Relaxed crystal structures

Mn4Fe3Sb3 (I4/mmm), relaxed in r2SCAN+rVV10:
{"group": "I4/mmm", "cell": {"a": 3.978, "c": 20.447}, "sites": [["Mn", "8g", 0, 0.5, 0.0938], ["Fe", "2a", 0, 0, 0], ["Fe", "4e", 0, 0, 0.3217], ["Sb", "2b", 0, 0, 0.5], ["Sb", "4e", 0, 0, 0.1885]]}

Mn4Fe3Sb3 (P-3m1), relaxed in r2SCAN+rVV10:
{"group": "P-3m1", "cell": {"a": 4.216, "c": 21.961}, "sites": [["Mn", "1a", 0, 0, 0], ["Sb", "2d", "1/3", "2/3", 0.0633], ["Mn", "2c", 0, 0, 0.1291], ["Sb", "2d", "2/3", "1/3", 0.1936], ["Mn", "2c", 0, 0, 0.2581], ["Fe", "2d", "2/3", "1/3", 0.3112], ["Sb", "2d", "1/3", "2/3", 0.3305], ["Mn", "2c", 0, 0, 0.3839], ["Fe", "2d", "2/3", "1/3", 0.4302], ["Fe", "2d", "1/3", "2/3", 0.4581], ["Mn", "1b", 0, 0, 0.5]]}

Mn4Fe3Sb3 (Amm2), relaxed in r2SCAN+rVV10:
{"group": "Amm2", "cell": {"a": 4.067, "b": 4.067, "c": 40.999}, "sites": [["Fe", "2a", 0, 0, -0.0004], ["Fe", "2b", 0.5, 0, 0.5], ["Sb", "2a", 0, 0, 0.5408], ["Mn", "2b", 0.5, 0, 0.0405], ["Mn", "2a", 0, 0, 0.6081], ["Sb", "2b", 0.5, 0, 0.1092], ["Mn", "2a", 0, 0, 0.1553], ["Mn", "2b", 0.5, 0, 0.6553], ["Sb", "2a", 0, 0, 0.7007], ["Mn", "2b", 0.5, 0, 0.2026], ["Mn", "2a", 0, 0, 0.7686], ["Sb", "2b", 0.5, 0, 0.2704], ["Fe", "2a", 0, 0, 0.3139], ["Fe", "2b", 0.5, 0, 0.8139], ["Sb", "2a", 0, 0, 0.858], ["Mn", "2b", 0.5, 0, 0.3596], ["Mn", "2a", 0, 0, 0.9269], ["Sb", "2b", 0.5, 0, 0.4267], ["Fe", "2a", 0, 0, 0.4676], ["Fe", "2b", 0.5, 0, 0.968]]}

Mn4Fe3Sb3 (P-3m1), relaxed in r2SCAN+rVV10:
{"group": "P-3m1", "cell": {"a": 4.194, "c": 22.86}, "sites": [["Mn", "1a", 0, 0, 0], ["Sb", "2d", "1/3", "2/3", 0.063], ["Mn", "2c", 0, 0, 0.1242], ["Sb", "2d", "2/3", "1/3", 0.1833], ["Mn", "2c", 0, 0, 0.252], ["Sb", "2d", "1/3", "2/3", 0.3104], ["Mn", "2d", "2/3", "1/3", 0.3548], ["Fe", "2c", 0, 0, 0.389], ["Fe", "2d", "1/3", "2/3", 0.4289], ["Fe", "2d", "2/3", "1/3", 0.4649], ["Mn", "1b", 0, 0, 0.5]]}

Mn4Fe3Sb3 (P-3m1), relaxed in r2SCAN+rVV10:
{"group": "P-3m1", "cell": {"a": 4.14, "c": 94.794}, "sites": [["Mn", "1a", 0, 0, 0], ["Sb", "2d", "1/3", "2/3", 0.0151], ["Mn", "2c", 0, 0, 0.0303], ["Sb", "2d", "2/3", "1/3", 0.0454], ["Mn", "2c", 0, 0, 0.0605], ["Sb", "2d", "1/3", "2/3", 0.0756], ["Mn", "2c", 0, 0, 0.0908], ["Sb", "2d", "2/3", "1/3", 0.1059], ["Mn", "2c", 0, 0, 0.121], ["Sb", "2d", "1/3", "2/3", 0.1362], ["Mn", "2c", 0, 0, 0.1513], ["Sb", "2d", "2/3", "1/3", 0.1664], ["Mn", "2c", 0, 0, 0.1816], ["Sb", "2d", "1/3", "2/3", 0.1967], ["Mn", "2c", 0, 0, 0.2118], ["Sb", "2d", "2/3", "1/3", 0.2269], ["Mn", "2c", 0, 0, 0.242], ["Sb", "2d", "1/3", "2/3", 0.2571], ["Mn", "2c", 0, 0, 0.2723], ["Sb", "2d", "2/3", "1/3", 0.2876], ["Mn", "2c", 0, 0, 0.3026], ["Sb", "2d", "1/3", "2/3", 0.3172], ["Mn", "2c", 0, 0, 0.333], ["Sb", "2d", "2/3", "1/3", 0.348], ["Mn", "2d", "1/3", "2/3", 0.3595], ["Fe", "2c", 0, 0, 0.3663], ["Fe", "2d", "2/3", "1/3", 0.3767], ["Fe", "2d", "1/3", "2/3", 0.3855], ["Mn", "2c", 0, 0, 0.3933], ["Fe", "2d", "2/3", "1/3", 0.4026], ["Fe", "2d", "1/3", "2/3", 0.4116], ["Fe", "2c", 0, 0, 0.4202], ["Mn", "2d", "2/3", "1/3", 0.4292], ["Fe", "2d", "1/3", "2/3", 0.438], ["Fe", "2c", 0, 0, 0.4468], ["Fe", "2d", "2/3", "1/3", 0.4558], ["Mn", "2d", "1/3", "2/3", 0.4646], ["Fe", "2c", 0, 0, 0.4734], ["Fe", "2d", "2/3", "1/3", 0.4823], ["Fe", "2d", "1/3", "2/3", 0.4912], ["Mn", "1b", 0, 0, 0.5]]}

Mn4Fe3Sb3 (P-3m1), relaxed in r2SCAN+rVV10:
{"group": "P-3m1", "cell": {"a": 4.109, "c": 96.089}, "sites": [["Mn", "1a", 0, 0, 0], ["Sb", "2d", "1/3", "2/3", 0.015], ["Mn", "2c", 0, 0, 0.0301], ["Sb", "2d", "2/3", "1/3", 0.0451], ["Mn", "2c", 0, 0, 0.0601], ["Sb", "2d", "1/3", "2/3", 0.0751], ["Mn", "2c", 0, 0, 0.0902], ["Sb", "2d", "2/3", "1/3", 0.1052], ["Mn", "2c", 0, 0, 0.1202], ["Sb", "2d", "1/3", "2/3", 0.1352], ["Mn", "2c", 0, 0, 0.1502], ["Sb", "2d", "2/3", "1/3", 0.1653], ["Mn", "2c", 0, 0, 0.1803], ["Sb", "2d", "1/3", "2/3", 0.1953], ["Mn", "2c", 0, 0, 0.2103], ["Sb", "2d", "2/3", "1/3", 0.2253], ["Mn", "2c", 0, 0, 0.2404], ["Sb", "2d", "1/3", "2/3", 0.2553], ["Mn", "2c", 0, 0, 0.2703], ["Sb", "2d", "2/3", "1/3", 0.2855], ["Mn", "2c", 0, 0, 0.3005], ["Sb", "2d", "1/3", "2/3", 0.3154], ["Mn", "2c", 0, 0, 0.3315], ["Sb", "2d", "2/3", "1/3", 0.3477], ["Mn", "2d", "1/3", "2/3", 0.361], ["Mn", "2c", 0, 0, 0.371], ["Mn", "2d", "2/3", "1/3", 0.3797], ["Mn", "2d", "1/3", "2/3", 0.3883], ["Fe", "2c", 0, 0, 0.3979], ["Fe", "2d", "2/3", "1/3", 0.4059], ["Fe", "2d", "1/3", "2/3", 0.4147], ["Fe", "2c", 0, 0, 0.423], ["Fe", "2d", "2/3", "1/3", 0.4314], ["Fe", "2d", "1/3", "2/3", 0.44], ["Fe", "2c", 0, 0, 0.4483], ["Fe", "2d", "2/3", "1/3", 0.457], ["Fe", "2d", "1/3", "2/3", 0.4653], ["Fe", "2c", 0, 0, 0.4737], ["Fe", "2d", "2/3", "1/3", 0.483], ["Fe", "2d", "1/3", "2/3", 0.4908], ["Mn", "1b", 0, 0, 0.5]]}

Mn4Fe3Sb3 (R3m), relaxed in r2SCAN+rVV10:
{"group": "R3m", "cell": {"a": 4.126, "c": 70.61}, "sites": [["Mn", "3a", 0, 0, 0], ["Mn", "3a", 0, 0, 0.035], ["Mn", "3a", 0, 0, 0.0746], ["Mn", "3a", 0, 0, 0.116], ["Mn", "3a", 0, 0, 0.1566], ["Mn", "3a", 0, 0, 0.1974], ["Mn", "3a", 0, 0, 0.2387], ["Mn", "3a", 0, 0, 0.6903], ["Fe", "3a", 0, 0, 0.2766], ["Fe", "3a", 0, 0, 0.3104], ["Fe", "3a", 0, 0, 0.3446], ["Fe", "3a", 0, 0, 0.619], ["Fe", "3a", 0, 0, 0.6537], ["Fe", "3a", 0, 0, 0.9647], ["Sb", "3a", 0, 0, 0.3847], ["Sb", "3a", 0, 0, 0.4695], ["Sb", "3a", 0, 0, 0.5511], ["Sb", "3a", 0, 0, 0.7623], ["Sb", "3a", 0, 0, 0.8438], ["Sb", "3a", 0, 0, 0.9269]]}
